Relaxed structures from a DFT study of interstitial F at the metastable form of the coincidence interface of C54 TiSi2(001) with N-terminated wurtzite AlN(000-1)

They can include metastable forms and reference structures, such as a clean host or a free molecule. Learned potentials proposed many of the starting structures, and made any amorphous part.

A slab (Al36FN36Si54Ti27, net moment 5 μB), relaxed in r2SCAN with the first 30 atoms held:
154
Lattice="9.5153 0 0 4.7153 8.2648 0 0 0 36.88" pbc="T T F"
N 11.171 5.067 13.536
N 3.264 2.288 13.556
N 4.846 5.055 13.551
N 8.016 5.071 13.63
N 9.573 7.799 13.648
N 6.41 7.801 13.685
N 6.425 2.31 13.767
N 9.617 2.317 13.761
N 12.746 7.788 13.779
Al 3.284 0.491 14.213
Al 4.761 3.267 14.203
Al 11.278 3.281 14.186
Al 6.401 5.943 14.205
Al 12.765 5.861 14.19
Al 9.617 5.959 14.163
Al 6.406 0.45 14.312
Al 9.639 0.461 14.348
Al 8.016 3.275 14.295
Si 3.304 4.128 16.388
Si 3.281 1.24 16.669
Si 5.774 5.519 16.674
Si 10.285 5.495 16.679
Si 0.882 0.023 16.814
Si 5.889 0.046 16.786
Ti 5.778 2.685 16.751
Ti 10.445 2.698 16.806
Si 8.1 3.957 16.783
Ti 8.064 6.863 16.813
Ti 12.829 6.898 16.798
Si 8.169 1.311 16.921
N 3.279 0.467 6.53
N 8.024 3.222 6.501
N 12.767 5.977 6.547
N 6.453 0.467 6.556
N 9.625 0.471 6.556
N 4.849 3.221 6.575
N 11.194 3.221 6.568
N 6.425 5.976 6.561
N 9.597 5.973 6.576
Al 3.226 2.26 6.867
Al 6.496 2.332 6.88
Al 9.591 2.356 6.861
Al 7.978 5.007 6.864
Al 11.238 5.04 6.87
Al 4.818 5.106 6.87
Al 6.461 7.808 6.862
Al 9.531 7.844 6.882
Al 12.757 7.755 6.883
N 3.281 2.315 8.842
N 6.425 2.283 8.829
N 9.604 2.274 8.835
N 4.85 5.032 8.842
N 8.02 5.062 8.836
N 11.156 5.059 8.846
N 6.374 7.818 8.831
N 9.612 7.804 8.83
N 12.752 7.849 8.83
Al 3.273 0.463 9.231
Al 12.765 5.985 9.218
Al 6.458 0.469 9.345
Al 9.616 0.472 9.349
Al 4.858 3.212 9.317
Al 8.025 3.212 9.264
Al 11.183 3.213 9.252
Al 6.425 5.982 9.27
Al 9.59 5.978 9.312
N 3.276 0.451 11.196
N 4.869 3.21 11.234
N 11.181 3.212 11.206
N 6.431 5.987 11.211
N 9.585 5.987 11.224
N 12.77 5.998 11.188
N 6.461 0.472 11.289
N 9.614 0.469 11.295
N 8.02 3.211 11.254
Al 4.843 5.064 11.65
Al 11.184 5.06 11.63
Al 3.262 2.289 11.653
Al 8.006 5.061 11.694
Al 6.417 7.807 11.733
Al 9.57 7.811 11.714
Al 6.439 2.308 11.765
Al 9.615 2.309 11.755
Al 12.756 7.797 11.775
Si 4.469 3.386 18.814
Ti 11.667 4.773 18.779
Ti 4.54 0.639 18.869
Si 2.23 2.04 18.873
Si 6.93 2.029 18.921
Si 9.268 3.378 18.927
Ti 6.904 4.777 18.887
Si 4.565 6.165 18.87
Si 9.325 6.167 18.887
Si 6.84 7.519 18.907
Si 11.615 7.512 18.916
Ti 9.311 0.638 19.022
Ti 6.937 0.631 21.045
Ti 2.16 0.653 21.035
Si 4.57 2.059 20.998
Si 2.115 3.393 21
Si 6.88 3.383 21.039
Ti 4.536 4.761 21.01
Ti 9.282 4.788 21.046
Si 11.706 6.131 21.004
Si 6.937 6.168 21.042
Si 9.231 7.528 21.025
Si 9.323 2.058 21.078
Si 4.485 7.475 21.077
Si 5.689 1.333 23.122
Ti 10.464 6.82 23.13
Si 0.942 1.32 23.168
Ti 3.349 2.717 23.158
Ti 8.102 2.72 23.183
Si 5.76 4.112 23.155
Si 10.527 4.088 23.16
Si 3.307 5.436 23.155
Si 8.054 5.441 23.18
Ti 5.711 6.83 23.187
Si 8.101 8.235 23.153
Si 12.864 8.228 23.175
Si 10.45 8.243 25.2
Si 3.308 1.325 25.287
Si 8.073 1.336 25.325
Ti 5.723 2.702 25.268
Ti 10.499 2.702 25.311
Si 3.371 4.106 25.347
Si 5.731 5.413 25.323
Si 10.481 5.446 25.294
Ti 12.877 6.827 25.294
Ti 8.083 6.851 25.3
Si 5.697 8.257 25.286
Si 8.132 4.1 25.359
Si 11.591 7.646 27.257
Ti 4.479 0.55 27.365
Si 6.809 1.931 27.413
Si 4.599 3.436 27.406
Si 9.415 3.447 27.408
Si 9.38 6.155 27.413
Si 6.758 7.607 27.43
Ti 9.256 0.657 27.478
Si 2.18 1.868 27.53
Si 4.728 6.166 27.473
Ti 6.972 4.79 27.568
Ti 11.703 4.926 27.553
Si 8.124 2.586 29.186
Si 4.096 2.062 29.319
Si 7.981 6.775 29.285
Si 12.962 7.017 29.28
Ti 10.421 7.469 29.44
Si 1.973 3.215 29.593
Ti 9.364 4.736 29.582
Ti 4.533 4.645 29.655
Si 11.683 5.418 30.383
F 5.639 4.651 31.065

A slab (Al36FN36Si54Ti27, net moment 5 μB), relaxed in r2SCAN with the first 30 atoms held:
154
Lattice="9.5153 0 0 4.7153 8.2648 0 0 0 36.88" pbc="T T F"
N 11.171 5.067 13.536
N 3.264 2.288 13.556
N 4.846 5.055 13.551
N 8.016 5.071 13.63
N 9.573 7.799 13.648
N 6.41 7.801 13.685
N 6.425 2.31 13.767
N 9.617 2.317 13.761
N 12.746 7.788 13.779
Al 3.284 0.491 14.213
Al 4.761 3.267 14.203
Al 11.278 3.281 14.186
Al 6.401 5.943 14.205
Al 12.765 5.861 14.19
Al 9.617 5.959 14.163
Al 6.406 0.45 14.312
Al 9.639 0.461 14.348
Al 8.016 3.275 14.295
Si 3.304 4.128 16.388
Si 3.281 1.24 16.669
Si 5.774 5.519 16.674
Si 10.285 5.495 16.679
Si 0.882 0.023 16.814
Si 5.889 0.046 16.786
Ti 5.778 2.685 16.751
Ti 10.445 2.698 16.806
Si 8.1 3.957 16.783
Ti 8.064 6.863 16.813
Ti 12.829 6.898 16.798
Si 8.169 1.311 16.921
N 3.279 0.467 6.528
N 8.025 3.222 6.499
N 12.767 5.977 6.544
N 6.453 0.467 6.554
N 9.625 0.471 6.556
N 4.849 3.222 6.575
N 11.194 3.221 6.564
N 6.425 5.976 6.558
N 9.597 5.973 6.576
Al 3.226 2.259 6.865
Al 6.496 2.332 6.88
Al 9.591 2.356 6.86
Al 7.978 5.007 6.863
Al 11.238 5.04 6.869
Al 4.817 5.106 6.869
Al 6.461 7.808 6.861
Al 9.531 7.844 6.881
Al 12.757 7.754 6.881
N 3.281 2.315 8.841
N 6.425 2.283 8.828
N 9.604 2.274 8.834
N 4.85 5.032 8.841
N 8.02 5.062 8.835
N 11.157 5.059 8.845
N 6.374 7.818 8.83
N 9.612 7.805 8.83
N 12.752 7.849 8.828
Al 3.273 0.463 9.231
Al 12.765 5.986 9.218
Al 6.458 0.469 9.344
Al 9.616 0.472 9.348
Al 4.858 3.212 9.316
Al 8.025 3.212 9.265
Al 11.183 3.213 9.253
Al 6.425 5.982 9.27
Al 9.59 5.978 9.311
N 3.276 0.451 11.196
N 4.869 3.21 11.234
N 11.181 3.212 11.206
N 6.431 5.987 11.21
N 9.585 5.987 11.224
N 12.77 5.998 11.188
N 6.461 0.472 11.289
N 9.614 0.469 11.295
N 8.021 3.211 11.253
Al 11.184 5.061 11.63
Al 3.263 2.289 11.653
Al 4.843 5.064 11.65
Al 8.006 5.061 11.694
Al 6.417 7.807 11.733
Al 9.57 7.812 11.715
Al 6.439 2.308 11.765
Al 9.615 2.309 11.755
Al 12.756 7.797 11.775
Si 4.469 3.386 18.818
Ti 11.666 4.773 18.782
Ti 4.54 0.64 18.873
Si 2.23 2.042 18.875
Si 6.93 2.03 18.921
Si 9.268 3.378 18.926
Ti 6.905 4.779 18.886
Si 4.563 6.163 18.871
Si 9.326 6.169 18.887
Si 6.841 7.52 18.904
Si 11.614 7.512 18.919
Ti 9.311 0.638 19.02
Ti 6.93 0.635 21.047
Ti 2.161 0.652 21.033
Si 4.571 2.062 21.009
Si 2.114 3.392 21.004
Si 6.877 3.382 21.035
Ti 4.534 4.762 21.013
Ti 9.282 4.785 21.044
Si 11.702 6.133 21.008
Si 6.937 6.17 21.039
Si 9.231 7.525 21.03
Si 9.326 2.056 21.074
Si 4.486 7.471 21.068
Si 5.691 1.335 23.147
Ti 10.461 6.829 23.143
Si 0.949 1.306 23.167
Ti 3.346 2.722 23.172
Ti 8.108 2.723 23.173
Si 5.757 4.101 23.158
Si 10.529 4.105 23.165
Si 3.304 5.435 23.16
Si 8.053 5.446 23.174
Ti 5.709 6.827 23.181
Si 8.101 8.237 23.156
Si 12.862 8.22 23.157
Si 10.446 8.23 25.241
Si 3.326 1.316 25.299
Si 8.113 1.311 25.273
Ti 5.699 2.704 25.307
Ti 10.495 2.686 25.294
Si 8.116 4.107 25.33
Si 5.713 5.408 25.309
Si 10.448 5.462 25.31
Ti 12.86 6.845 25.286
Ti 8.074 6.852 25.309
Si 5.737 8.231 25.29
Si 3.356 4.117 25.365
Si 6.942 1.893 27.297
Si 11.608 7.644 27.327
Si 9.398 3.469 27.355
Si 4.685 6.202 27.401
Ti 4.574 0.621 27.461
Ti 9.296 0.643 27.455
Si 2.198 1.908 27.458
Si 4.441 3.419 27.499
Si 9.275 6.185 27.463
Si 6.84 7.555 27.51
Ti 6.919 4.687 27.556
Ti 11.683 4.961 27.551
Si 8.182 2.492 29.163
Si 12.951 7.072 29.333
Si 2.851 3.113 29.41
F 4.951 0.783 29.497
Ti 9.528 4.627 29.535
Ti 4.704 4.822 29.549
Si 7.754 6.424 29.474
Ti 10.341 7.247 29.483
Si 7.079 4.288 30.314
Si 11.851 5.293 30.378

A slab (Al36N36Si54Ti27, net moment 5 μB), relaxed in r2SCAN with the first 30 atoms held:
153
Lattice="9.5153 0 0 4.7153 8.2648 0 0 0 36.88" pbc="T T F"
N 11.171 5.067 13.536
N 3.264 2.288 13.556
N 4.846 5.055 13.551
N 8.016 5.071 13.63
N 9.573 7.799 13.648
N 6.41 7.801 13.685
N 6.425 2.31 13.767
N 9.617 2.317 13.761
N 12.746 7.788 13.779
Al 3.284 0.491 14.213
Al 4.761 3.267 14.203
Al 11.278 3.281 14.186
Al 6.401 5.943 14.205
Al 12.765 5.861 14.19
Al 9.617 5.959 14.163
Al 6.406 0.45 14.312
Al 9.639 0.461 14.348
Al 8.016 3.275 14.295
Si 3.304 4.128 16.388
Si 3.281 1.24 16.669
Si 5.774 5.519 16.674
Si 10.285 5.495 16.679
Si 0.882 0.023 16.814
Si 5.889 0.046 16.786
Ti 5.778 2.685 16.751
Ti 10.445 2.698 16.806
Si 8.1 3.957 16.783
Ti 8.064 6.863 16.813
Ti 12.829 6.898 16.798
Si 8.169 1.311 16.921
N 3.279 0.467 6.529
N 8.025 3.222 6.5
N 12.767 5.977 6.546
N 6.453 0.467 6.555
N 9.625 0.471 6.556
N 4.849 3.222 6.576
N 11.194 3.221 6.564
N 6.425 5.976 6.559
N 9.597 5.973 6.577
Al 3.226 2.26 6.866
Al 6.496 2.332 6.88
Al 9.591 2.356 6.86
Al 7.979 5.007 6.864
Al 11.238 5.04 6.869
Al 4.817 5.106 6.87
Al 6.461 7.808 6.862
Al 9.531 7.844 6.882
Al 12.757 7.755 6.882
N 3.281 2.316 8.841
N 6.425 2.283 8.828
N 9.604 2.274 8.834
N 4.851 5.032 8.842
N 8.02 5.062 8.835
N 11.156 5.059 8.845
N 6.374 7.818 8.831
N 9.612 7.805 8.83
N 12.752 7.849 8.829
Al 3.273 0.463 9.231
Al 12.764 5.985 9.218
Al 6.458 0.47 9.345
Al 9.616 0.472 9.348
Al 4.858 3.212 9.316
Al 8.025 3.212 9.265
Al 11.183 3.213 9.253
Al 6.425 5.982 9.27
Al 9.59 5.978 9.312
N 3.276 0.451 11.196
N 4.869 3.21 11.234
N 11.181 3.212 11.206
N 6.431 5.987 11.211
N 9.585 5.987 11.224
N 12.77 5.998 11.188
N 6.461 0.472 11.289
N 9.614 0.469 11.295
N 8.021 3.211 11.253
Al 11.184 5.06 11.63
Al 3.263 2.289 11.653
Al 4.843 5.064 11.65
Al 8.006 5.061 11.694
Al 6.417 7.807 11.733
Al 9.57 7.812 11.714
Al 6.439 2.308 11.765
Al 9.615 2.309 11.756
Al 12.756 7.797 11.775
Si 4.47 3.387 18.815
Ti 11.666 4.773 18.78
Ti 4.539 0.639 18.87
Si 2.23 2.041 18.875
Si 6.929 2.029 18.921
Si 9.27 3.378 18.927
Ti 6.906 4.778 18.887
Si 4.563 6.166 18.871
Si 9.325 6.169 18.889
Si 6.84 7.519 18.907
Si 11.612 7.511 18.917
Ti 9.311 0.637 19.021
Ti 6.935 0.633 21.046
Ti 2.161 0.652 21.034
Si 4.572 2.06 20.999
Si 2.114 3.392 21.002
Si 6.88 3.382 21.036
Ti 4.534 4.761 21.011
Ti 9.281 4.785 21.045
Si 11.704 6.133 21.007
Si 6.94 6.169 21.04
Si 9.234 7.527 21.03
Si 9.322 2.054 21.078
Si 4.482 7.475 21.074
Si 5.687 1.333 23.123
Ti 10.466 6.82 23.144
Si 0.945 1.324 23.17
Ti 3.349 2.721 23.16
Ti 8.107 2.724 23.181
Si 5.761 4.112 23.154
Si 10.533 4.098 23.167
Si 3.304 5.432 23.162
Si 8.055 5.44 23.183
Ti 5.71 6.832 23.177
Si 8.104 8.239 23.153
Si 12.862 8.229 23.172
Si 10.464 8.247 25.209
Si 3.302 1.341 25.301
Si 8.079 1.34 25.319
Ti 5.729 2.703 25.274
Ti 10.491 2.698 25.319
Si 5.715 5.421 25.304
Si 10.488 5.444 25.334
Ti 12.868 6.834 25.296
Ti 8.088 6.854 25.29
Si 5.703 8.245 25.277
Si 3.357 4.104 25.362
Si 8.144 4.108 25.355
Si 11.592 7.642 27.294
Ti 4.502 0.586 27.352
Si 6.829 1.89 27.416
Si 4.611 3.42 27.392
Si 9.436 3.475 27.442
Si 4.698 6.178 27.45
Si 9.343 6.193 27.438
Si 6.768 7.588 27.421
Ti 9.264 0.65 27.468
Si 2.16 1.853 27.504
Ti 6.955 4.81 27.549
Ti 11.709 4.915 27.634
Si 8.075 2.649 29.214
Si 3.765 2.246 29.252
Si 12.967 7.103 29.305
Si 7.898 6.757 29.364
Ti 10.363 7.481 29.45
Ti 4.486 4.666 29.557
Ti 9.441 4.789 29.581
Si 6.976 4.634 30.221
Si 11.745 5.495 30.401

A slab (Al36FN36Si54Ti27, net moment 5 μB), relaxed in r2SCAN with the first 30 atoms held:
154
Lattice="9.5153 0 0 4.7153 8.2648 0 0 0 36.88" pbc="T T F"
N 11.171 5.067 13.536
N 3.264 2.288 13.556
N 4.846 5.055 13.551
N 8.016 5.071 13.63
N 9.573 7.799 13.648
N 6.41 7.801 13.685
N 6.425 2.31 13.767
N 9.617 2.317 13.761
N 12.746 7.788 13.779
Al 3.284 0.491 14.213
Al 4.761 3.267 14.203
Al 11.278 3.281 14.186
Al 6.401 5.943 14.205
Al 12.765 5.861 14.19
Al 9.617 5.959 14.163
Al 6.406 0.45 14.312
Al 9.639 0.461 14.348
Al 8.016 3.275 14.295
Si 3.304 4.128 16.388
Si 3.281 1.24 16.669
Si 5.774 5.519 16.674
Si 10.285 5.495 16.679
Si 0.882 0.023 16.814
Si 5.889 0.046 16.786
Ti 5.778 2.685 16.751
Ti 10.445 2.698 16.806
Si 8.1 3.957 16.783
Ti 8.064 6.863 16.813
Ti 12.829 6.898 16.798
Si 8.169 1.311 16.921
N 3.279 0.467 6.53
N 8.025 3.222 6.501
N 12.767 5.977 6.547
N 6.453 0.467 6.555
N 9.625 0.471 6.556
N 4.849 3.222 6.576
N 11.194 3.221 6.565
N 6.425 5.976 6.56
N 9.597 5.973 6.578
Al 3.226 2.26 6.866
Al 6.496 2.332 6.88
Al 9.591 2.356 6.86
Al 7.978 5.007 6.864
Al 11.238 5.04 6.87
Al 4.818 5.106 6.87
Al 6.461 7.807 6.862
Al 9.531 7.844 6.882
Al 12.757 7.755 6.883
N 3.281 2.315 8.842
N 6.425 2.283 8.829
N 9.605 2.274 8.834
N 4.85 5.032 8.842
N 8.02 5.062 8.836
N 11.156 5.059 8.846
N 6.374 7.818 8.831
N 9.612 7.805 8.831
N 12.752 7.849 8.829
Al 3.273 0.463 9.231
Al 12.765 5.985 9.218
Al 6.458 0.469 9.345
Al 9.616 0.472 9.349
Al 4.858 3.212 9.316
Al 8.025 3.212 9.264
Al 11.183 3.213 9.253
Al 6.425 5.982 9.27
Al 9.59 5.978 9.312
N 3.276 0.451 11.196
N 4.869 3.21 11.234
N 11.181 3.212 11.207
N 6.431 5.987 11.211
N 9.585 5.987 11.224
N 12.77 5.998 11.188
N 6.461 0.472 11.289
N 9.614 0.469 11.295
N 8.021 3.211 11.254
Al 4.843 5.064 11.65
Al 11.184 5.06 11.63
Al 3.263 2.289 11.653
Al 8.006 5.062 11.694
Al 6.417 7.807 11.733
Al 9.57 7.811 11.714
Al 6.439 2.308 11.765
Al 9.615 2.309 11.755
Al 12.756 7.797 11.775
Si 4.47 3.389 18.814
Ti 11.669 4.776 18.779
Ti 4.541 0.641 18.87
Si 2.231 2.043 18.874
Si 6.93 2.032 18.921
Si 9.271 3.381 18.927
Ti 6.907 4.781 18.886
Si 4.567 6.168 18.87
Si 9.328 6.17 18.888
Si 6.841 7.522 18.907
Si 11.616 7.514 18.918
Ti 9.313 0.641 19.022
Ti 6.939 0.634 21.045
Ti 2.164 0.655 21.035
Si 4.574 2.062 20.997
Si 2.115 3.397 20.999
Si 6.881 3.386 21.035
Ti 4.536 4.765 21.01
Ti 9.283 4.79 21.046
Si 11.705 6.136 21.007
Si 6.939 6.172 21.041
Si 9.237 7.529 21.029
Si 9.325 2.061 21.077
Si 4.487 7.479 21.075
Si 5.69 1.33 23.121
Si 5.761 4.119 23.148
Ti 10.467 6.823 23.142
Si 0.947 1.324 23.167
Ti 3.351 2.721 23.154
Ti 8.104 2.725 23.181
Si 10.53 4.099 23.163
Si 3.311 5.445 23.159
Si 8.057 5.446 23.182
Ti 5.713 6.836 23.184
Si 8.103 8.233 23.156
Si 12.868 8.23 23.175
Si 10.465 8.248 25.22
Si 3.318 1.33 25.279
Si 8.073 1.336 25.316
Ti 5.728 2.705 25.251
Ti 10.499 2.703 25.308
Si 3.359 4.109 25.336
Si 5.731 5.422 25.313
Si 10.476 5.442 25.311
Ti 12.863 6.839 25.305
Ti 8.092 6.852 25.31
Si 5.695 8.257 25.286
Si 8.135 4.109 25.358
Si 11.549 7.653 27.332
Ti 4.48 0.557 27.378
Si 6.819 1.92 27.384
Si 4.613 3.444 27.358
Si 9.416 3.449 27.41
Si 4.719 6.193 27.441
Si 6.768 7.605 27.439
Ti 9.254 0.66 27.475
Si 2.175 1.848 27.498
Si 9.379 6.168 27.46
Ti 6.958 4.779 27.563
Ti 11.73 4.904 27.572
Si 8.116 2.573 29.178
Si 4.035 2.109 29.271
Si 7.908 6.714 29.328
Si 12.941 7.034 29.276
Ti 4.524 4.674 29.489
Si 1.927 3.181 29.602
Ti 9.356 4.709 29.592
Ti 10.372 7.479 29.672
Si 11.729 5.381 30.393
F 5.705 0.255 31.14

A slab (Al36FN36Si54Ti27, net moment 4 μB), relaxed in r2SCAN with the first 30 atoms held:
154
Lattice="9.5153 0 0 4.7153 8.2648 0 0 0 36.88" pbc="T T F"
N 11.171 5.067 13.536
N 3.264 2.288 13.556
N 4.846 5.055 13.551
N 8.016 5.071 13.63
N 9.573 7.799 13.648
N 6.41 7.801 13.685
N 6.425 2.31 13.767
N 9.617 2.317 13.761
N 12.746 7.788 13.779
Al 3.284 0.491 14.213
Al 4.761 3.267 14.203
Al 11.278 3.281 14.186
Al 6.401 5.943 14.205
Al 12.765 5.861 14.19
Al 9.617 5.959 14.163
Al 6.406 0.45 14.312
Al 9.639 0.461 14.348
Al 8.016 3.275 14.295
Si 3.304 4.128 16.388
Si 3.281 1.24 16.669
Si 5.774 5.519 16.674
Si 10.285 5.495 16.679
Si 0.882 0.023 16.814
Si 5.889 0.046 16.786
Ti 5.778 2.685 16.751
Ti 10.445 2.698 16.806
Si 8.1 3.957 16.783
Ti 8.064 6.863 16.813
Ti 12.829 6.898 16.798
Si 8.169 1.311 16.921
F 9.591 0.457 4.941
N 9.622 0.471 6.433
N 3.279 0.468 6.54
N 8.024 3.224 6.512
N 6.452 0.469 6.553
N 4.848 3.222 6.575
N 11.195 3.221 6.567
N 6.424 5.975 6.561
N 9.596 5.974 6.581
N 12.766 5.976 6.562
Al 3.227 2.26 6.867
Al 6.494 2.333 6.878
Al 9.59 2.369 6.865
Al 7.976 5.009 6.866
Al 11.236 5.04 6.874
Al 4.819 5.105 6.87
Al 6.47 7.799 6.865
Al 9.531 7.844 6.883
Al 12.745 7.75 6.886
N 3.28 2.317 8.843
N 6.424 2.281 8.828
N 9.605 2.263 8.822
N 4.851 5.031 8.844
N 8.02 5.064 8.839
N 11.154 5.057 8.849
N 6.362 7.824 8.818
N 9.614 7.804 8.832
N 12.761 7.857 8.819
Al 3.269 0.462 9.225
Al 12.765 5.988 9.21
Al 6.461 0.469 9.344
Al 4.858 3.212 9.317
Al 8.027 3.21 9.258
Al 11.181 3.21 9.254
Al 6.423 5.986 9.266
Al 9.589 5.978 9.314
Al 9.615 0.473 9.373
N 3.275 0.451 11.193
N 4.869 3.21 11.235
N 11.179 3.21 11.207
N 6.431 5.989 11.209
N 9.585 5.987 11.225
N 12.77 6 11.185
N 6.462 0.471 11.289
N 9.613 0.47 11.304
N 8.021 3.21 11.251
Al 4.842 5.065 11.648
Al 11.184 5.061 11.627
Al 3.262 2.288 11.652
Al 8.006 5.061 11.691
Al 6.419 7.806 11.737
Al 9.569 7.812 11.713
Al 6.439 2.308 11.764
Al 9.614 2.312 11.761
Al 12.754 7.795 11.78
Si 4.469 3.388 18.813
Ti 11.666 4.774 18.78
Ti 4.54 0.639 18.87
Si 2.23 2.041 18.873
Si 6.929 2.029 18.921
Si 9.27 3.377 18.927
Ti 6.906 4.779 18.888
Si 4.564 6.165 18.871
Si 9.326 6.169 18.887
Si 6.84 7.519 18.906
Si 11.614 7.512 18.918
Ti 9.31 0.637 19.023
Ti 6.937 0.631 21.047
Ti 2.162 0.653 21.033
Si 4.573 2.059 21
Si 2.113 3.393 20.999
Si 6.881 3.383 21.039
Ti 4.535 4.761 21.012
Ti 9.28 4.788 21.042
Si 11.706 6.133 21.004
Si 6.937 6.169 21.044
Si 9.233 7.528 21.026
Si 9.323 2.056 21.078
Si 4.486 7.475 21.078
Si 5.692 1.333 23.127
Ti 10.463 6.822 23.135
Si 0.948 1.316 23.163
Ti 3.348 2.719 23.156
Ti 8.107 2.723 23.185
Si 5.76 4.11 23.156
Si 10.525 4.099 23.152
Si 3.307 5.435 23.16
Si 8.055 5.442 23.181
Ti 5.71 6.827 23.19
Si 8.098 8.234 23.153
Si 12.864 8.227 23.178
Si 10.451 8.241 25.212
Si 3.306 1.326 25.279
Si 8.071 1.333 25.327
Ti 5.716 2.702 25.273
Ti 10.48 2.701 25.283
Si 3.373 4.113 25.339
Si 5.724 5.405 25.325
Si 10.479 5.441 25.297
Ti 12.877 6.827 25.296
Ti 8.083 6.855 25.305
Si 5.693 8.256 25.292
Si 8.128 4.101 25.364
Si 11.595 7.634 27.272
Ti 4.482 0.558 27.38
Si 6.789 1.911 27.412
Si 9.425 3.44 27.401
Si 9.374 6.159 27.429
Si 6.776 7.619 27.442
Ti 9.251 0.655 27.497
Si 2.173 1.938 27.465
Si 4.521 3.297 27.45
Si 4.732 6.171 27.457
Ti 6.959 4.774 27.57
Ti 11.723 4.907 27.559
Si 8.076 2.615 29.186
Si 7.956 6.728 29.316
Si 12.967 6.995 29.296
Si 4.636 2.031 29.537
Si 2.27 3.163 29.547
Ti 4.579 4.623 29.543
Ti 10.418 7.472 29.466
Ti 9.405 4.702 29.574
Si 11.72 5.356 30.389

A slab (Al36FN36Si54Ti27), relaxed in r2SCAN with the first 30 atoms held:
154
Lattice="9.5153 0 0 4.7153 8.2648 0 0 0 36.88" pbc="T T F"
N 11.171 5.067 13.536
N 3.264 2.288 13.556
N 4.846 5.055 13.551
N 8.016 5.071 13.63
N 9.573 7.799 13.648
N 6.41 7.801 13.685
N 6.425 2.31 13.767
N 9.617 2.317 13.761
N 12.746 7.788 13.779
Al 3.284 0.491 14.213
Al 4.761 3.267 14.203
Al 11.278 3.281 14.186
Al 6.401 5.943 14.205
Al 12.765 5.861 14.19
Al 9.617 5.959 14.163
Al 6.406 0.45 14.312
Al 9.639 0.461 14.348
Al 8.016 3.275 14.295
Si 3.304 4.128 16.388
Si 3.281 1.24 16.669
Si 5.774 5.519 16.674
Si 10.285 5.495 16.679
Si 0.882 0.023 16.814
Si 5.889 0.046 16.786
Ti 5.778 2.685 16.751
Ti 10.445 2.698 16.806
Si 8.1 3.957 16.783
Ti 8.064 6.863 16.813
Ti 12.829 6.898 16.798
Si 8.169 1.311 16.921
N 4.135 1.161 6.132
N 5.44 0.933 6.225
N 3.351 0.144 6.29
N 9.633 0.486 6.453
N 7.974 3.175 6.471
N 11.154 3.221 6.475
F 4.858 3.496 6.504
N 9.61 5.8 6.519
N 12.752 5.951 6.549
N 6.455 5.983 6.574
Al 9.58 2.305 6.801
Al 8.001 4.989 6.829
Al 6.342 7.787 6.81
Al 6.468 2.386 6.895
Al 3.163 2.557 6.932
Al 11.182 5.007 6.855
Al 4.865 5.285 6.946
Al 9.575 7.479 6.933
Al 13.041 7.663 6.93
N 3.319 2.303 8.767
N 6.388 2.277 8.775
N 9.592 2.298 8.831
N 4.836 5.036 8.849
N 9.594 7.805 8.793
N 6.434 7.86 8.788
N 12.71 7.853 8.784
N 8.003 5.02 8.865
N 11.188 5.035 8.884
Al 6.454 5.993 9.22
Al 3.289 0.459 9.309
Al 9.63 0.5 9.274
Al 8.021 3.203 9.266
Al 11.161 3.209 9.255
Al 9.585 5.922 9.262
Al 12.74 5.976 9.26
Al 6.433 0.468 9.351
Al 4.865 3.228 9.365
N 3.287 0.463 11.214
N 4.867 3.211 11.243
N 11.193 3.196 11.204
N 6.429 6.002 11.191
N 9.585 5.989 11.203
N 12.774 6.011 11.203
N 6.455 0.473 11.275
N 9.613 0.462 11.256
N 8.008 3.197 11.26
Al 11.181 5.059 11.615
Al 3.261 2.295 11.688
Al 9.612 2.299 11.739
Al 4.851 5.083 11.654
Al 8.002 5.062 11.668
Al 6.408 7.808 11.732
Al 9.576 7.796 11.728
Al 6.44 2.305 11.792
Al 12.762 7.805 11.78
Si 4.469 3.386 18.814
Ti 11.665 4.772 18.779
Ti 4.539 0.638 18.869
Si 2.229 2.04 18.874
Si 6.929 2.028 18.921
Si 9.269 3.376 18.927
Ti 6.905 4.778 18.887
Si 4.564 6.164 18.871
Si 9.325 6.168 18.887
Si 6.839 7.517 18.906
Si 11.614 7.51 18.917
Ti 9.31 0.635 19.023
Ti 6.936 0.63 21.047
Ti 2.161 0.651 21.033
Si 4.572 2.057 21
Si 2.112 3.392 20.999
Si 6.88 3.382 21.039
Ti 4.534 4.759 21.011
Ti 9.279 4.787 21.042
Si 11.704 6.131 21.004
Si 6.935 6.168 21.044
Si 9.231 7.527 21.026
Si 9.322 2.055 21.078
Si 4.484 7.473 21.078
Si 5.69 1.33 23.126
Ti 10.462 6.819 23.135
Si 0.946 1.314 23.163
Ti 3.346 2.716 23.156
Ti 8.105 2.72 23.185
Si 5.758 4.107 23.156
Si 10.524 4.096 23.152
Si 3.305 5.432 23.159
Si 8.053 5.439 23.181
Ti 5.708 6.825 23.19
Si 8.096 8.232 23.153
Si 12.862 8.224 23.177
Si 10.449 8.238 25.212
Si 3.303 1.323 25.279
Si 8.069 1.33 25.326
Ti 5.713 2.7 25.273
Ti 10.478 2.699 25.283
Si 3.371 4.111 25.338
Si 5.722 5.403 25.325
Si 10.476 5.438 25.297
Ti 12.875 6.824 25.296
Ti 8.08 6.853 25.305
Si 5.691 8.254 25.292
Si 8.126 4.098 25.364
Si 11.593 7.63 27.271
Ti 4.479 0.556 27.38
Si 6.785 1.907 27.412
Si 4.517 3.292 27.45
Si 9.422 3.437 27.401
Si 9.371 6.156 27.429
Si 6.773 7.616 27.442
Ti 9.248 0.652 27.498
Si 2.171 1.935 27.464
Si 4.73 6.168 27.458
Ti 6.957 4.772 27.569
Ti 11.721 4.904 27.558
Si 8.068 2.615 29.186
Si 7.956 6.726 29.316
Si 12.965 6.99 29.298
Si 4.641 2.028 29.538
Si 2.271 3.16 29.547
Ti 4.575 4.619 29.544
Ti 10.417 7.471 29.465
Ti 9.402 4.698 29.573
Si 11.715 5.351 30.389
